HfTiRu6C (F-43m)

HfTiRu6C was built from Hf2Ru6C (Fm-3m; itself a constructed crystal) by replacing 50% of the Hf by Ti in an ordered pattern.

Method
Structure relaxed by r2SCAN in the program VASP. Also run on that structure: vdW-DF-cx (VASP). Relaxed separately: PBEsol (GPAW) and the machine-learned potential MACE-MPA-0.

Computing times, on virtual CPUs of a shared Intel Xeon server
Method | k-points | One run
r2SCAN (VASP) | 8×8×8 | not given
r2SCAN (GPAW) | 8×8×8 | 1.8 min on 6 CPUs
PBEsol (GPAW) | 8×8×8 | 1.8 min on 2 CPUs
vdW-DF-cx (VASP) | 8×8×8 | not given
TPSS (VASP) | 8×8×8 | not given
MS-B86bl (VASP) | 8×8×8 | not given
MACE-MPA-0 | n/a | 1.2 s on 1 CPU
One run is the wall time to compute the 9-atom cell from scratch, at fixed geometry with those k-points, plus any analysis of its bands, orbitals and charges, which differs between methods.

The formation energy's elemental references include diamond-cubic C. The density of states is a broadened average over interpolated bands, and can be 20% or more from the value at the Fermi level itself. The k-mesh alone can make changes of about 3% in the density of states, so its trend here is hardly resolved.

Structure
data_HfTiRu6C
_symmetry_space_group_name_H-M 'F-43m'
_symmetry_Int_Tables_number 216
_cell_length_a 7.894
_cell_length_b 7.894
_cell_length_c 7.894
_cell_angle_alpha 90
_cell_angle_beta 90
_cell_angle_gamma 90
loop_
_atom_site_label
_atom_site_fract_x
_atom_site_fract_y
_atom_site_fract_z
C1 0 0 0
Ru1 0 0 0.258
Ti1 0.25 0.25 0.75
Hf1 0.25 0.25 0.25

Stability
At 0 K, MACE-MPA-0 finds no imaginary vibration in a supercell of 72 atoms. Its r2SCAN energy of mixing from Hf2Ru6C and Ti2Ru6C in the Fm-3m structure is +10 meV/atom.

Properties
Property | r2SCAN | PBEsol | MACE-MPA-0 | vdW-DF-cx
Formation energy (eV/atom) | −0.348 | −0.297 | −0.352 | n/a
Volume per atom (Å³) | 13.67 | 13.42 | 13.96 | n/a
Bulk modulus (GPa) | n/a | n/a | 249 | n/a
Density of states within 0.4 eV of E_F (states/eV per atom) | 0.92 | 1.01 | n/a | 1.03

It has no band gap in r2SCAN, and the states at the Fermi level are mainly Ru d.